Relaxed crystal structures

Na2AgSbS4 (I-4), relaxed in r2SCAN:
{"group": "I-4", "cell": {"a": 6.332, "c": 10.71}, "sites": [["Sb", "2a", 0, 0, 0], ["Na", "2b", 0, 0, 0.5], ["Ag", "2c", 0, 0.5, 0.25], ["Na", "2d", 0, 0.5, 0.75], ["S", "8g", 0.2054, 0.2289, 0.1229]]}

Na2AgSbS4 (I-42m), relaxed in r2SCAN:
{"group": "I-42m", "cell": {"a": 5.816, "c": 12.668}, "sites": [["Sb", "2a", 0, 0, 0], ["Ag", "2b", 0, 0, 0.5], ["Na", "4d", 0, 0.5, 0.25], ["S", "8i", 0.2319, 0.2319, 0.1085]]}

Na3SbS4 (I-42m), relaxed in HSE06:
{"group": "I-42m", "cell": {"a": 6.296, "c": 11.681}, "sites": [["Sb", "2a", 0, 0, 0], ["Na", "2b", 0, 0, 0.5], ["Na", "4d", 0, 0.5, 0.25], ["S", "8i", 0.215, 0.215, 0.1146]]}

Na2AuSbS4 (I-42m), relaxed in r2SCAN:
{"group": "I-42m", "cell": {"a": 5.747, "c": 12.764}, "sites": [["Sb", "2a", 0, 0, 0], ["Au", "2b", 0, 0, 0.5], ["Na", "4d", 0, 0.5, 0.25], ["S", "8i", 0.2365, 0.2365, 0.1074]]}

Na2AgSbS4 (P-42m), relaxed in r2SCAN:
{"group": "P-42m", "cell": {"a": 5.795, "c": 6.383}, "sites": [["Sb", "1a", 0, 0, 0], ["Ag", "1d", 0.5, 0.5, 0], ["Na", "2f", 0.5, 0, 0.5], ["S", "4n", 0.2333, 0.2333, 0.2151]]}

Na2CuSbS4 (I-42m), relaxed in r2SCAN:
{"group": "I-42m", "cell": {"a": 5.47, "c": 13.054}, "sites": [["Sb", "2a", 0, 0, 0], ["Cu", "2b", 0, 0, 0.5], ["Na", "4d", 0, 0.5, 0.25], ["S", "8i", 0.2534, 0.2534, 0.1029]]}

Na2YSbS4 (P2/m), relaxed in r2SCAN:
{"group": "P2/m", "cell": {"a": 6.92, "b": 3.968, "c": 7.027, "beta": 109.03}, "sites": [["Sb", "1a", 0, 0, 0], ["Y", "1e", 0.5, 0.5, 0], ["Na", "1f", 0, 0.5, 0.5], ["Na", "1g", 0.5, 0, 0.5], ["S", "2m", 0.7421, 0, 0.2276], ["S", "2n", 0.2459, 0.5, 0.23]]}

Na2ScSbS4 (P2/m), relaxed in r2SCAN:
{"group": "P2/m", "cell": {"a": 6.77, "b": 3.858, "c": 6.959, "beta": 108.52}, "sites": [["Sb", "1a", 0, 0, 0], ["Sc", "1e", 0.5, 0.5, 0], ["Na", "1f", 0, 0.5, 0.5], ["Na", "1g", 0.5, 0, 0.5], ["S", "2m", 0.7292, 0, 0.2182], ["S", "2n", 0.256, 0.5, 0.2259]]}

Na2InSbS4 (P2/m), relaxed in r2SCAN:
{"group": "P2/m", "cell": {"a": 6.758, "b": 3.893, "c": 7.061, "beta": 108.56}, "sites": [["Sb", "1a", 0, 0, 0], ["In", "1e", 0.5, 0.5, 0], ["Na", "1f", 0, 0.5, 0.5], ["Na", "1g", 0.5, 0, 0.5], ["S", "2m", 0.7306, 0, 0.2225], ["S", "2n", 0.253, 0.5, 0.2295]]}

Na2InSbS4 (R-3m), relaxed in r2SCAN:
{"group": "R-3m", "cell": {"a": 3.89, "c": 40.189}, "sites": [["In", "3a", 0, 0, 0], ["Sb", "3b", 0, 0, 0.5], ["Na", "6c", 0, 0, 0.2516], ["S", "6c", 0, 0, 0.3692], ["S", "6c", 0, 0, 0.1269]]}

Na2InSbS4 (C2), relaxed in r2SCAN:
{"group": "C2", "cell": {"a": 8.011, "b": 8.007, "c": 6.748, "beta": 123.71}, "sites": [["Sb", "2a", 0, 0.1, 0], ["Na", "2a", 0, 0.6155, 0], ["In", "2b", 0, 0.9123, 0.5], ["Na", "2b", 0, 0.3656, 0.5], ["S", "4c", 0.2075, 0.8867, 0.9549], ["S", "4c", 0.2455, 0.1118, 0.4837]]}
